Relaxed structures: R-3m Bi4Se3(0001) on R-3c AlF3(0001)

8 cells of Bi4Se3(0001) on 6 of AlF3(0001), with [1-210] along [1-100]; the film is strained by −2.9% and −2.9% in the plane and +5.0% along its normal. The learned potential PET-MAD placed the film on the substrate, for up to three pairs of terminations. DFT then relaxed up to 6 Å on each side of the interface, with the rest of the substrate held and the rest of the film rigid, and the same atoms of each slab alone.

The interface (Al54Bi32F162Se24), relaxed in r2SCAN+rVV10:
272
Lattice="-7.1927 -4.1527 0 7.1927 -12.4581 0 0 0 50.4" pbc="T T F"
F 4.822 -10.887 7.647
F 2.425 -6.735 7.647
F 0.027 -2.582 7.647
Al 4.85 -11.019 9.272
Al 2.452 -6.866 9.272
Al 0.054 -2.714 9.272
F 0.794 -14.653 9.924
F -1.604 -10.5 9.924
F -4.001 -6.348 9.924
F 3.439 -13.879 9.995
F 5.496 -12.41 10.032
F 3.335 -10.815 10.04
F 1.041 -9.726 9.995
F 3.098 -8.257 10.032
F 0.938 -6.662 10.04
F -1.356 -5.573 9.995
F 0.7 -4.105 10.032
F -1.46 -2.51 10.04
F -1.499 -13.886 10.073
F -3.897 -9.733 10.073
F -6.295 -5.58 10.073
Al 4.717 -13.821 11.07
Al 2.319 -9.668 11.07
Al -0.079 -5.516 11.07
Al -0.014 -13.917 11.174
Al -2.411 -9.765 11.174
Al -4.809 -5.612 11.174
F 1.429 -13.498 12.107
F -0.931 -12.686 12.104
F 1.886 -11.046 12.145
F 3.833 -9.437 12.119
F -0.968 -9.345 12.107
F -3.328 -8.533 12.104
F -0.512 -6.894 12.145
F 1.435 -5.284 12.119
F -3.366 -5.192 12.107
F -5.726 -4.38 12.104
F -2.909 -2.741 12.145
F -0.963 -1.131 12.119
F -0.557 -15.247 12.181
F 3.889 -12.646 12.185
F -2.954 -11.094 12.181
F 1.491 -8.493 12.185
F -5.352 -6.941 12.181
F -0.906 -4.34 12.185
Al 2.407 -12.422 13.177
Al 0.009 -8.269 13.177
Al 4.785 -8.338 13.185
Al 2.387 -4.186 13.185
Al -2.388 -4.117 13.177
Al -0.01 -0.033 13.185
F 0.952 -15.515 14.213
F 2.864 -13.837 14.21
F 0.956 -12.183 14.229
F 5.752 -12.219 14.248
F -1.446 -11.362 14.213
F 3.343 -11.315 14.245
F 0.466 -9.684 14.21
F 5.31 -9.712 14.203
F 3.354 -8.067 14.248
F -1.442 -8.03 14.229
F -3.843 -7.209 14.213
F 0.946 -7.163 14.245
F 2.913 -5.56 14.203
F -1.931 -5.532 14.21
F -3.839 -3.878 14.229
F 0.956 -3.914 14.248
F -1.452 -3.01 14.245
F 0.515 -1.407 14.203
Al 0 -11.074 15.272
Al 4.795 -11.074 15.272
Al -2.398 -6.921 15.272
Al 2.398 -6.921 15.272
Al -4.795 -2.768 15.272
Al 0 -2.768 15.272
F 1.441 -14.115 16.312
F -0.485 -12.458 16.312
F 4.311 -12.458 16.312
F 1.441 -10.801 16.312
F 6.236 -10.801 16.312
F -0.957 -9.962 16.312
F 3.839 -9.962 16.312
F -2.882 -8.305 16.312
F 1.913 -8.305 16.312
F -0.957 -6.649 16.312
F 3.839 -6.649 16.312
F -3.354 -5.809 16.312
F 1.441 -5.809 16.312
F -5.28 -4.153 16.312
F -0.484 -4.153 16.312
F -3.354 -2.496 16.312
F 1.441 -2.496 16.312
F -0.956 -1.657 16.312
Al 0 -13.842 17.352
Al -2.398 -9.69 17.352
Al 2.398 -9.69 17.352
Al -4.795 -5.537 17.352
Al 0 -5.537 17.352
Al -2.398 -1.384 17.352
F 0.484 -15.227 18.392
F -1.441 -13.57 18.392
F 3.354 -13.57 18.392
F 0.957 -12.731 18.392
F 5.752 -12.731 18.392
F -1.913 -11.074 18.392
F 2.882 -11.074 18.392
F -3.839 -9.417 18.392
F 0.957 -9.417 18.392
F -1.441 -8.578 18.392
F 3.354 -8.578 18.392
F -4.311 -6.921 18.392
F 0.485 -6.921 18.392
F -6.236 -5.264 18.392
F -1.441 -5.264 18.392
F -3.839 -4.425 18.392
F 0.957 -4.425 18.392
F -1.913 -2.768 18.392
Al 2.398 -12.458 19.432
Al 0 -8.305 19.432
Al 4.795 -8.305 19.432
Al -2.398 -4.153 19.432
Al 2.398 -4.153 19.432
Al 0 0 19.432
F 1.913 -13.842 20.472
F -0.957 -12.186 20.472
F 3.839 -12.186 20.472
F 1.441 -11.346 20.472
F 6.236 -11.346 20.472
F -0.484 -9.69 20.472
F 4.311 -9.69 20.472
F -3.354 -8.033 20.472
F 1.441 -8.033 20.472
F -0.957 -7.194 20.472
F 3.839 -7.194 20.472
F -2.882 -5.537 20.472
F 1.913 -5.537 20.472
F -5.752 -3.88 20.472
F -0.956 -3.88 20.472
F -3.354 -3.041 20.472
F 1.441 -3.041 20.472
F -0.484 -1.384 20.472
Al 0 -11.074 21.512
Al 4.795 -11.074 21.512
Al -2.398 -6.921 21.512
Al 2.398 -6.921 21.512
Al -4.795 -2.768 21.512
Al 0 -2.768 21.512
F -1.445 -14.093 22.51
F 0.496 -12.465 22.543
F 5.292 -12.483 22.517
F -1.464 -10.803 22.544
F 0.914 -6.698 22.511
F -1.438 -5.797 22.532
F 0.509 -4.17 22.517
F -4.309 -4.15 22.54
F 0.969 -14.951 22.554
F 3.378 -14.144 22.594
F 3.367 -10.79 22.603
F 0.96 -9.973 22.588
F -1.92 -8.3 22.556
F 2.839 -8.295 22.615
F -3.834 -6.634 22.561
F 3.336 -5.79 22.553
F -1.429 -2.544 22.587
F 0.948 -1.648 22.554
Al 0.02 -5.547 23.535
Al -0.02 -13.859 23.582
Al -2.418 -9.686 23.601
Al -4.794 -5.511 23.607
Al -2.339 -1.39 23.604
Al 2.389 -9.701 23.66
F -0.586 -15.256 24.546
F 1.553 -5.365 24.474
F -0.992 -12.743 24.568
F 3.904 -12.67 24.574
F -2.946 -11.045 24.648
F -0.943 -9.428 24.566
F -5.347 -6.965 24.558
F -0.533 -6.87 24.642
F -3.348 -5.186 24.614
F -5.732 -4.395 24.643
F -0.915 -4.426 24.574
F -0.889 -1.125 24.619
F 1.398 -13.564 24.664
F 1.855 -11.131 24.675
F 3.801 -9.372 24.732
F -3.326 -8.495 24.676
F 1.361 -8.699 24.795
F -2.885 -2.708 24.757
Al 2.492 -12.533 25.598
Al -0.157 -8.251 25.641
Al 2.349 -4.195 25.611
Al 0.024 -16.532 25.703
Al -2.295 -12.373 25.734
Al -2.269 -4.104 25.672
F 0.718 -4.477 26.488
F 0.615 -15.365 26.741
F 5.583 -12.368 26.663
F -1.37 -11.339 26.669
F 3.175 -11.19 26.692
F 0.968 -7.274 26.721
F 3.006 -5.502 26.681
F -1.194 -3.002 26.654
F 2.766 -13.588 26.835
F 5.312 -9.703 26.751
F 0.552 -1.292 26.758
F -1.194 -8.465 26.893
F 3.425 -8.076 26.92
F -4.821 -7.145 26.927
F -2.604 -5.048 26.977
Al 0.503 -2.928 27.324
Al 4.724 -11.138 27.468
Al 2.406 -6.854 27.551
F 0.45 -3.15 28.938
F 4.615 -11.186 29.083
F 2.111 -6.505 29.106
Bi -0.775 -6.327 31.067
Bi -0.772 -10.566 31.21
Bi 2.922 -8.584 31.241
Bi -4.342 -8.366 31.172
Bi -4.363 -4.303 31.366
Bi -0.666 -14.652 31.527
Bi 2.776 -12.633 31.476
Bi -0.898 -2.09 31.454
Bi -3.212 -10.505 32.923
Bi 0.427 -8.391 32.861
Bi 0.434 -4.319 32.921
Bi -3.046 -6.415 33.014
Bi 0.378 -12.453 33.232
Bi 4.045 -10.539 33.181
Bi -6.683 -4.321 33.251
Bi -3.257 -2.269 33.257
Se 1.589 -14.624 35.923
Se -2.002 -12.554 35.925
Se 5.198 -12.563 35.915
Se 1.6 -10.47 35.927
Se -1.993 -8.411 35.919
Se -5.585 -6.338 35.917
Se 1.598 -6.329 35.923
Se -1.993 -4.255 35.92
Bi -0.799 -14.631 37.493
Bi 2.797 -12.555 37.493
Bi -0.799 -10.478 37.493
Bi -4.396 -8.402 37.493
Bi 2.797 -8.402 37.493
Bi -0.799 -6.326 37.493
Bi -4.396 -4.249 37.493
Bi -0.799 -2.173 37.493
Se 0.402 -12.555 39.37
Se -3.195 -10.479 39.37
Se 3.998 -10.479 39.37
Se 0.402 -8.403 39.37
Se -3.195 -6.326 39.37
Se -6.791 -4.25 39.37
Se 0.402 -4.25 39.37
Se -3.195 -2.174 39.37
Bi 1.602 -14.632 41.325
Bi -1.995 -12.556 41.325
Bi 5.198 -12.556 41.325
Bi 1.602 -10.48 41.325
Bi -1.995 -8.403 41.325
Bi -5.591 -6.327 41.325
Bi 1.602 -6.327 41.325
Bi -1.995 -4.25 41.325
Se -0.797 -14.635 42.858
Se 2.8 -12.558 42.858
Se -0.797 -10.482 42.858
Se -4.393 -8.405 42.858
Se 2.8 -8.405 42.858
Se -0.797 -6.329 42.858
Se -4.393 -4.253 42.858
Se -0.797 -2.176 42.858
